Relaxed crystal structures

BeSiS3 (C2221), relaxed in r2SCAN+rVV10:
{"group": "C222_1", "cell": {"a": 14.167, "b": 5.118, "c": 4.957}, "sites": [["Be", "4a", 0.7515, 0, 0], ["Si", "4a", 0.0829, 0, 0], ["S", "4b", 0, 0.7499, 0.25], ["S", "8c", 0.1674, 0.2507, 0.244]]}

BeSiS3 (C2221), relaxed in rev-vdW-DF2:
{"group": "C222_1", "cell": {"a": 14.266, "b": 5.089, "c": 4.941}, "sites": [["Be", "4a", 0.7515, 0, 0], ["Si", "4a", 0.0832, 0, 0], ["S", "4b", 0, 0.7442, 0.25], ["S", "8c", 0.1674, 0.2542, 0.2483]]}

AlSiS3 (R-3), relaxed in r2SCAN+rVV10:
{"group": "R-3", "cell": {"a": 5.939, "c": 18.883}, "sites": [["Al", "6c", 0, 0, 0.3337], ["Si", "6c", 0, 0, 0.0585], ["S", "18f", 0.3534, 0.0012, 0.0811]]}

GaAlS3 (Cm), relaxed in r2SCAN+rVV10:
{"group": "Cm", "cell": {"a": 12.263, "b": 3.658, "c": 5.288, "beta": 115.61}, "sites": [["Al", "2a", 0.337, 0, 0.337], ["Ga", "2a", 0.6544, 0, 0.6545], ["S", "2a", 0.4947, 0, 0.2476], ["S", "2a", 0.8302, 0, 0.5904], ["S", "2a", 0.1625, 0, 0.9305]]}

AlBS3 (Cc), relaxed in r2SCAN+rVV10:
{"group": "Cc", "cell": {"a": 10.395, "b": 6.065, "c": 5.628, "beta": 89.71}, "sites": [["Al", "4a", 0.163, 0.1715, 0], ["B", "4a", 0.84, 0.1539, 0.9887], ["S", "4a", 0.18, 0.1941, 0.402], ["S", "4a", 0.8362, 0.1402, 0.3503], ["S", "4a", 0.9804, 0.3125, 0.8782]]}

ZnSiS3 (C2221), relaxed in r2SCAN+rVV10:
{"group": "C222_1", "cell": {"a": 14.073, "b": 5.528, "c": 5.297}, "sites": [["Zn", "4a", 0.7541, 0, 0], ["Si", "4a", 0.0778, 0, 0], ["S", "4b", 0, 0.7686, 0.25], ["S", "8c", 0.1561, 0.2431, 0.2313]]}

BeSiS3 (C222), relaxed in r2SCAN+rVV10:
{"group": "C222", "cell": {"a": 14.172, "b": 4.912, "c": 5.084}, "sites": [["Be", "2a", 0, 0, 0], ["Be", "2c", 0.5, 0, 0.5], ["Si", "4e", 0.3339, 0, 0], ["S", "4k", 0.25, 0.25, 0.7487], ["S", "8l", 0.0844, 0.2468, 0.2569]]}

BeSiS3 (I-42d), relaxed in r2SCAN+rVV10:
{"group": "I-42d", "cell": {"a": 5.032, "c": 28.257}, "sites": [["Be", "4a", 0, 0, 0], ["Be", "4b", 0, 0, 0.5], ["Si", "8c", 0, 0, 0.1662], ["S", "8d", 0.254, 0.25, 0.125], ["S", "16e", 0.2506, 0.7553, 0.2085]]}

BeSiS3 (P42/mnm), relaxed in r2SCAN+rVV10:
{"group": "P4_2/mnm", "cell": {"a": 4.975, "c": 15.001}, "sites": [["Be", "4d", 0, 0.5, 0.25], ["Si", "4e", 0, 0, 0.0911], ["S", "4g", 0.2316, 0.7684, 0], ["S", "8j", 0.2521, 0.2521, 0.1704]]}
